Relaxed structures from a DFT study of interstitial O at the 90° Shockley partial in Si (Fd-3m)

They can include metastable forms and reference structures, such as a clean host or a free molecule. Learned potentials proposed many of the starting structures, and made any amorphous part.

The defect in the dipole's cell (OSi576), relaxed in r2SCAN:
577
Lattice="18.8602 -18.9094 0.0129 21.0645 18.9094 -0.0214 0 0 15.3992" pbc="T T T"
Si 19.664 -16.149 0.013
Si 21.848 -15.348 0.017
Si 21.749 -12.991 0.013
Si 17.319 -12.188 0.013
Si 23.932 -12.161 0.012
Si 10.548 -9.873 0.016
Si 17.275 -9.827 0.011
Si 23.903 -9.82 0.008
Si 19.498 -9.047 0.01
Si 19.519 -6.688 0.01
Si 26.126 -6.7 0
Si 8.259 -5.887 0.01
Si 15.069 -5.897 0.005
Si 21.745 -5.903 0.007
Si 28.34 -5.934 0.023
Si 28.378 -3.59 0.032
Si 15.164 -3.531 0.004
Si 21.84 -3.545 0.006
Si 3.682 -2.759 0.02
Si 17.436 -2.756 0.004
Si 24.071 -2.76 -0.002
Si 17.73 -0.406 0.012
Si 1.091 0.396 0.028
Si 20.247 2.748 0.005
Si 7.347 2.789 0.001
Si 13.744 2.895 0.017
Si 29.225 3.429 0.006
Si 22.495 3.543 0.003
Si 15.951 3.608 0.007
Si 29.351 5.824 0.023
Si 16.015 5.944 0.01
Si 22.611 5.902 0.003
Si 31.614 6.633 -0.001
Si 18.225 6.714 0.003
Si 24.857 6.676 0.005
Si 24.891 9.043 0.003
Si 11.646 9.064 -0.008
Si 18.247 9.061 0.006
Si 13.849 9.831 0.027
Si 27.127 9.825 0.013
Si 20.455 9.851 -0.001
Si 20.421 12.207 -0.003
Si 27.102 12.201 0.001
Si 16.018 12.951 -0.008
Si 22.631 12.994 -0.005
Si 22.539 15.353 -0.007
Si 18.106 16.135 -0.01
Si 3.355 -0.4 0.08
Si 7.633 0.426 0.071
Si 13.825 12.164 0.06
Si 30.589 -2.839 0.167
Si 13.347 0.613 0.263
Si 31.111 -0.589 0.679
Si 11.135 0.616 1.255
Si 33.324 -0.575 1.673
Si 11.718 -3.427 1.806
Si 10.581 2.868 1.76
Si 16.367 -16.143 1.938
Si 18.559 -15.343 1.943
Si 18.438 -12.987 1.938
Si 25.031 -12.959 1.923
Si 13.942 -12.228 1.937
Si 20.642 -12.199 1.937
Si 13.915 -9.845 1.929
Si 20.6 -9.844 1.933
Si 27.19 -9.818 1.908
Si 22.806 -9.05 1.935
Si 29.408 -9.093 1.927
Si 9.431 -9.047 1.942
Si 16.149 -9.049 1.939
Si 29.401 -6.773 1.935
Si 16.172 -6.678 1.941
Si 22.822 -6.704 1.932
Si 9.435 -6.642 1.93
Si 18.417 -5.902 1.938
Si 25.034 -5.932 1.926
Si 11.686 -5.827 1.869
Si 25.1 -3.589 1.927
Si 4.835 -3.537 1.949
Si 18.513 -3.54 1.941
Si 33.743 -2.87 1.93
Si 20.762 -2.751 1.931
Si 14.054 -2.702 1.908
Si 27.499 -0.508 1.879
Si 21.032 -0.4 1.914
Si 23.301 0.386 1.865
Si 37.722 0.403 1.913
O 31.671 2.61 1.92
Si 23.597 2.737 1.919
Si 4.089 2.76 1.934
Si 16.962 2.757 1.937
Si 19.186 3.548 1.933
Si 25.884 3.487 1.914
Si 33.073 3.469 1.913
Si 6.237 3.608 1.905
Si 12.714 3.731 1.922
Si 32.774 5.841 1.917
Si 19.294 5.904 1.929
Si 25.979 5.864 1.921
Si 12.737 6.039 1.931
Si 14.95 6.743 1.935
Si 21.518 6.698 1.928
Si 8.348 6.768 1.863
Si 28.264 9.026 1.938
Si 14.954 9.07 1.947
Si 21.553 9.058 1.927
Si 23.779 9.845 1.926
Si 17.152 9.853 1.93
Si 17.116 12.197 1.928
Si 23.755 12.21 1.924
Si 19.309 12.991 1.923
Si 25.979 13.006 1.926
Si 19.213 15.341 1.916
Si 21.4 16.143 1.916
Si 21.091 18.502 1.925
Si 31.593 -6.002 2.023
Si 27.308 -2.844 1.957
Si 7.059 -2.709 1.956
Si 14.526 -0.374 2.009
Si 4.486 0.412 2.001
Si 16.742 0.402 1.961
Si 30.033 2.525 2.025
Si 28.242 6.627 1.96
Si 31.573 -3.676 2.094
Si 6.797 -0.342 2.107
Si 29.652 0.232 2.316
Si 11.233 -0.344 3.462
Si 34.273 0.355 3.682
Si 9.474 3.684 3.695
Si 26.091 -9.073 3.841
Si 12.779 -9.035 3.845
Si 12.792 -6.635 3.824
Si 10.658 -2.651 3.753
Si 24.262 -0.413 3.832
Si 36.577 -0.412 3.785
Si 26.475 0.35 3.788
Si 1.112 0.403 3.847
Si 13.685 2.783 3.827
Si 22.508 3.54 3.847
Si 22.623 5.904 3.848
Si 9.455 6.008 3.764
Si 24.871 6.681 3.844
Si 24.908 9.058 3.846
Si 20.413 12.196 3.849
Si 27.146 12.25 3.847
Si 22.621 12.984 3.846
Si 22.521 15.341 3.841
Si 18.11 16.15 3.839
Si 19.67 -16.146 3.873
Si 21.851 -15.342 3.872
Si 15.095 -12.999 3.863
Si 21.744 -12.992 3.863
Si 17.312 -12.203 3.864
Si 23.935 -12.195 3.858
Si 10.548 -9.879 3.861
Si 23.893 -9.853 3.856
Si 17.274 -9.841 3.86
Si 19.496 -9.057 3.859
Si 19.52 -6.699 3.858
Si 26.089 -6.747 3.852
Si 28.304 -6.048 3.857
Si 15.053 -5.871 3.864
Si 21.742 -5.907 3.857
Si 8.322 -5.808 3.863
Si 28.317 -3.743 3.868
Si 21.836 -3.553 3.854
Si 34.815 -3.6 3.876
Si 15.123 -3.493 3.87
Si 8.311 -3.392 3.854
Si 3.657 -2.769 3.865
Si 24.059 -2.768 3.851
Si 17.416 -2.743 3.867
Si 3.342 -0.408 3.871
Si 17.715 -0.393 3.923
Si 13.429 0.425 3.901
Si 19.984 0.397 3.874
Si 20.26 2.749 3.856
Si 26.922 2.686 3.89
Si 34.124 2.728 3.872
Si 7.302 2.892 3.857
Si 36.315 3.55 3.865
Si 15.9 3.556 3.857
Si 29.352 5.816 3.911
Si 15.992 5.909 3.859
Si 31.617 6.624 3.851
Si 18.206 6.692 3.853
Si 11.646 6.775 3.852
Si 18.236 9.043 3.851
Si 11.64 9.095 3.859
Si 13.857 9.822 3.878
Si 20.444 9.84 3.852
Si 27.149 9.857 3.855
Si 13.841 12.144 3.91
Si 16.018 12.966 3.861
Si 30.453 -2.88 4.032
Si 29.237 3.42 4.014
Si 7.707 0.601 4.124
Si 29.873 -0.64 4.54
Si 9.91 0.606 5.125
Si 27.668 -0.63 5.533
Si 10.45 2.851 5.627
Si 11.708 -3.437 5.738
Si 33.413 -0.422 5.706
Si 37.71 0.396 5.707
Si 8.362 6.748 5.715
Si 21.112 18.508 5.745
Si 16.36 -16.152 5.811
Si 18.553 -15.352 5.807
Si 18.43 -12.994 5.794
Si 25.03 -12.945 5.797
Si 13.951 -12.206 5.783
Si 20.636 -12.205 5.791
Si 20.594 -9.851 5.788
Si 13.92 -9.831 5.77
Si 27.197 -9.829 5.761
Si 9.431 -9.052 5.788
Si 22.8 -9.061 5.781
Si 29.402 -9.066 5.796
Si 16.155 -9.047 5.782
Si 9.434 -6.65 5.785
Si 16.18 -6.681 5.779
Si 22.814 -6.716 5.783
Si 29.397 -6.744 5.804
Si 31.602 -6.002 5.846
Si 18.423 -5.906 5.782
Si 25.023 -5.949 5.778
Si 11.681 -5.835 5.763
Si 4.819 -3.554 5.781
Si 25.076 -3.616 5.781
Si 18.524 -3.548 5.781
Si 27.284 -2.91 5.774
Si 20.772 -2.753 5.782
Si 33.699 -2.787 5.78
Si 7.028 -2.712 5.771
Si 14.014 -2.696 5.818
Si 21.047 -0.403 5.795
Si 4.324 0.406 5.823
Si 16.582 0.409 5.846
Si 23.281 0.4 5.78
Si 4.092 2.771 5.785
Si 16.948 2.751 5.785
Si 23.572 2.75 5.789
Si 19.182 3.542 5.778
Si 25.838 3.523 5.794
Si 32.872 3.512 5.77
Si 6.247 3.629 5.802
Si 12.66 3.586 5.753
Si 12.705 5.931 5.762
Si 19.292 5.901 5.778
Si 25.969 5.89 5.779
Si 32.793 5.882 5.774
Si 14.916 6.7 5.784
Si 21.52 6.69 5.774
Si 28.229 6.663 5.807
Si 14.937 9.04 5.8
Si 28.257 9.047 5.787
Si 21.553 9.05 5.774
Si 17.143 9.823 5.776
Si 23.78 9.833 5.773
Si 17.119 12.165 5.772
Si 23.75 12.198 5.769
Si 19.305 12.991 5.771
Si 25.972 12.991 5.77
Si 19.216 15.348 5.766
Si 21.406 16.145 5.768
Si 31.576 -3.681 5.9
Si 6.531 -0.377 5.883
Si 14.261 -0.334 5.947
Si 30.638 2.675 5.869
Si 31.22 0.369 6.158
Si 9.817 -0.375 7.309
Si 26.762 0.328 7.543
Si 10.408 -2.684 7.596
Si 24.44 -0.412 7.642
Si 34.514 0.373 7.599
Si 9.473 3.676 7.586
Si 9.447 5.998 7.641
Si 19.67 -16.149 7.729
Si 21.852 -15.347 7.725
Si 15.081 -12.996 7.714
Si 21.75 -12.99 7.715
Si 17.302 -12.201 7.717
Si 23.933 -12.16 7.713
Si 10.551 -9.867 7.715
Si 17.266 -9.837 7.712
Si 23.904 -9.819 7.709
Si 12.787 -9.055 7.697
Si 19.492 -9.052 7.712
Si 26.111 -9.038 7.687
Si 12.814 -6.669 7.674
Si 19.518 -6.692 7.712
Si 26.128 -6.699 7.701
Si 8.26 -5.887 7.709
Si 15.068 -5.897 7.705
Si 21.745 -5.903 7.709
Si 28.34 -5.933 7.724
Si 28.381 -3.589 7.733
Si 34.803 -3.625 7.683
Si 8.186 -3.514 7.698
Si 15.163 -3.531 7.704
Si 21.845 -3.544 7.71
Si 3.682 -2.76 7.72
Si 17.435 -2.756 7.706
Si 24.08 -2.755 7.703
Si 17.729 -0.406 7.714
Si 36.726 -0.407 7.661
Si 1.091 0.396 7.732
Si 19.964 0.399 7.698
Si 20.245 2.749 7.71
Si 27.021 2.689 7.662
Si 34.02 2.708 7.707
Si 7.351 2.789 7.7
Si 13.742 2.896 7.716
Si 29.339 3.429 7.737
Si 22.493 3.544 7.712
Si 36.235 3.549 7.701
Si 15.948 3.609 7.706
Si 29.364 5.826 7.718
Si 16.014 5.945 7.71
Si 22.614 5.903 7.704
Si 31.613 6.641 7.697
Si 11.65 6.741 7.683
Si 18.223 6.716 7.703
Si 24.861 6.676 7.706
Si 24.892 9.043 7.703
Si 11.646 9.063 7.692
Si 18.246 9.063 7.705
Si 13.85 9.828 7.727
Si 27.128 9.826 7.714
Si 20.454 9.852 7.698
Si 20.42 12.208 7.697
Si 27.103 12.201 7.701
Si 16.019 12.948 7.689
Si 22.63 12.995 7.695
Si 22.537 15.353 7.694
Si 18.102 16.138 7.688
Si 3.355 -0.4 7.782
Si 7.634 0.425 7.771
Si 13.826 12.161 7.76
Si 30.594 -2.852 7.858
Si 13.346 0.613 7.962
Si 31.131 -0.605 8.353
Si 11.135 0.616 8.955
Si 33.336 -0.599 9.361
Si 11.717 -3.427 9.505
Si 10.582 2.867 9.46
Si 16.331 -16.145 9.64
Si 18.536 -15.345 9.643
Si 18.433 -12.988 9.638
Si 25.035 -12.959 9.623
Si 13.903 -12.257 9.637
Si 20.639 -12.197 9.636
Si 13.896 -9.864 9.629
Si 20.602 -9.841 9.633
Si 27.192 -9.819 9.607
Si 16.135 -9.063 9.639
Si 29.409 -9.094 9.627
Si 9.432 -9.045 9.642
Si 22.81 -9.042 9.634
Si 29.402 -6.775 9.634
Si 16.166 -6.687 9.641
Si 22.835 -6.692 9.632
Si 9.435 -6.64 9.629
Si 18.412 -5.908 9.637
Si 25.05 -5.91 9.626
Si 11.686 -5.826 9.568
Si 25.136 -3.558 9.628
Si 4.835 -3.537 9.649
Si 18.512 -3.544 9.64
Si 33.744 -2.889 9.629
Si 20.763 -2.752 9.631
Si 14.052 -2.702 9.608
Si 21.036 -0.4 9.614
Si 27.606 -0.429 9.585
Si 23.307 0.389 9.564
Si 37.71 0.404 9.614
Si 23.615 2.738 9.617
Si 4.101 2.76 9.633
Si 16.956 2.758 9.636
Si 32.738 3.385 9.628
Si 25.914 3.486 9.613
Si 6.246 3.609 9.605
Si 19.178 3.551 9.632
Si 12.714 3.731 9.621
Si 32.725 5.799 9.619
Si 19.293 5.906 9.629
Si 25.988 5.864 9.62
Si 12.737 6.038 9.631
Si 14.95 6.743 9.636
Si 21.518 6.701 9.627
Si 8.35 6.769 9.562
Si 28.268 9.025 9.637
Si 14.954 9.071 9.648
Si 21.553 9.06 9.626
Si 23.779 9.846 9.625
Si 17.151 9.854 9.63
Si 17.114 12.198 9.628
Si 23.755 12.21 9.623
Si 19.308 12.992 9.623
Si 25.979 13.006 9.626
Si 19.209 15.343 9.615
Si 21.396 16.143 9.616
Si 21.084 18.503 9.626
Si 31.592 -6.005 9.723
Si 27.353 -2.787 9.659
Si 7.059 -2.709 9.656
Si 14.524 -0.373 9.709
Si 4.488 0.411 9.701
Si 16.738 0.403 9.661
Si 30.384 2.646 9.73
Si 28.252 6.624 9.658
Si 31.57 -3.68 9.793
Si 6.799 -0.343 9.807
Si 29.805 0.339 10.021
Si 11.233 -0.344 11.162
Si 34.248 0.339 11.382
Si 9.477 3.684 11.396
Si 26.094 -9.069 11.539
Si 12.778 -9.033 11.546
Si 12.792 -6.634 11.524
Si 24.069 -2.76 11.548
Si 10.658 -2.651 11.453
Si 24.285 -0.406 11.523
Si 36.565 -0.413 11.486
Si 1.11 0.403 11.545
Si 26.504 0.368 11.475
Si 20.256 2.749 11.549
Si 33.988 2.706 11.531
Si 13.683 2.783 11.528
Si 22.504 3.541 11.534
Si 36.22 3.532 11.536
Si 22.624 5.905 11.545
Si 9.456 6.008 11.465
Si 24.873 6.682 11.541
Si 24.909 9.058 11.544
Si 20.412 12.197 11.548
Si 27.146 12.249 11.546
Si 22.62 12.985 11.546
Si 22.52 15.341 11.54
Si 18.106 16.149 11.539
Si 19.678 -16.146 11.556
Si 21.858 -15.341 11.563
Si 15.074 -13.011 11.556
Si 21.747 -12.991 11.56
Si 17.297 -12.213 11.56
Si 23.937 -12.193 11.556
Si 10.549 -9.874 11.562
Si 23.896 -9.85 11.555
Si 17.267 -9.848 11.558
Si 19.492 -9.06 11.557
Si 19.521 -6.7 11.556
Si 26.094 -6.742 11.55
Si 28.308 -6.039 11.555
Si 15.052 -5.871 11.563
Si 21.744 -5.905 11.555
Si 8.322 -5.807 11.563
Si 28.328 -3.733 11.565
Si 21.843 -3.55 11.551
Si 34.812 -3.602 11.582
Si 15.122 -3.494 11.569
Si 8.311 -3.392 11.554
Si 3.657 -2.769 11.564
Si 17.414 -2.743 11.565
Si 3.341 -0.409 11.569
Si 17.713 -0.393 11.62
Si 13.428 0.426 11.601
Si 19.981 0.397 11.569
Si 26.982 2.696 11.577
Si 7.306 2.892 11.557
Si 15.897 3.557 11.558
Si 29.358 5.819 11.616
Si 15.991 5.909 11.56
Si 31.612 6.632 11.554
Si 18.205 6.694 11.553
Si 11.647 6.775 11.553
Si 18.235 9.044 11.551
Si 11.641 9.094 11.559
Si 13.857 9.823 11.58
Si 20.444 9.841 11.551
Si 27.149 9.857 11.553
Si 13.839 12.146 11.613
Si 16.017 12.964 11.564
Si 30.46 -2.865 11.73
Si 29.329 3.42 11.686
Si 7.709 0.601 11.823
Si 29.901 -0.614 12.234
Si 9.911 0.606 12.825
Si 27.681 -0.619 13.222
Si 10.45 2.85 13.329
Si 11.708 -3.437 13.438
Si 33.41 -0.42 13.423
Si 37.705 0.394 13.405
Si 8.363 6.749 13.414
Si 21.109 18.508 13.442
Si 16.363 -16.151 13.456
Si 18.556 -15.351 13.475
Si 18.431 -12.993 13.485
Si 25.031 -12.945 13.495
Si 13.951 -12.205 13.481
Si 20.637 -12.204 13.486
Si 13.919 -9.83 13.469
Si 20.595 -9.849 13.484
Si 27.198 -9.828 13.459
Si 9.43 -9.052 13.489
Si 22.801 -9.059 13.479
Si 29.403 -9.064 13.494
Si 16.155 -9.047 13.48
Si 9.433 -6.65 13.485
Si 16.18 -6.681 13.477
Si 22.817 -6.713 13.481
Si 29.398 -6.743 13.502
Si 31.6 -5.993 13.547
Si 18.423 -5.906 13.479
Si 25.026 -5.945 13.475
Si 11.68 -5.835 13.462
Si 4.82 -3.554 13.48
Si 25.082 -3.61 13.477
Si 18.524 -3.548 13.477
Si 27.292 -2.901 13.469
Si 20.772 -2.753 13.476
Si 33.699 -2.785 13.489
Si 7.028 -2.712 13.47
Si 14.014 -2.696 13.517
Si 21.046 -0.403 13.486
Si 4.324 0.406 13.52
Si 16.582 0.409 13.545
Si 23.28 0.4 13.464
Si 4.093 2.771 13.48
Si 16.949 2.751 13.484
Si 23.567 2.75 13.468
Si 19.182 3.542 13.474
Si 25.83 3.525 13.458
Si 32.87 3.512 13.498
Si 6.247 3.629 13.499
Si 12.66 3.585 13.455
Si 12.706 5.931 13.463
Si 19.292 5.901 13.476
Si 25.966 5.891 13.477
Si 32.793 5.882 13.474
Si 14.916 6.7 13.485
Si 21.52 6.69 13.472
Si 28.227 6.663 13.508
Si 14.937 9.04 13.501
Si 28.256 9.048 13.485
Si 21.553 9.05 13.473
Si 17.143 9.824 13.478
Si 23.78 9.833 13.471
Si 17.118 12.166 13.475
Si 23.75 12.198 13.467
Si 19.305 12.99 13.471
Si 25.972 12.991 13.469
Si 19.216 15.347 13.465
Si 21.406 16.145 13.466
Si 31.572 -3.669 13.606
Si 6.531 -0.377 13.582
Si 14.261 -0.334 13.646
Si 30.634 2.678 13.61
Si 31.22 0.371 13.886
Si 9.816 -0.375 15.009
Si 26.735 0.316 15.23
Si 10.408 -2.684 15.296
Si 24.421 -0.417 15.333
Si 34.526 0.379 15.309
Si 26.947 2.683 15.342
Si 9.47 3.676 15.287
Si 9.446 5.999 15.341
Si 15.104 -12.979 15.406
Si 12.787 -9.057 15.397
Si 26.11 -9.039 15.385
Si 12.813 -6.67 15.374
Si 34.804 -3.622 15.389
Si 8.185 -3.514 15.398
Si 36.73 -0.412 15.364
Si 19.967 0.398 15.393
Si 34.164 2.737 15.355
Si 36.338 3.573 15.366
Si 11.649 6.742 15.383
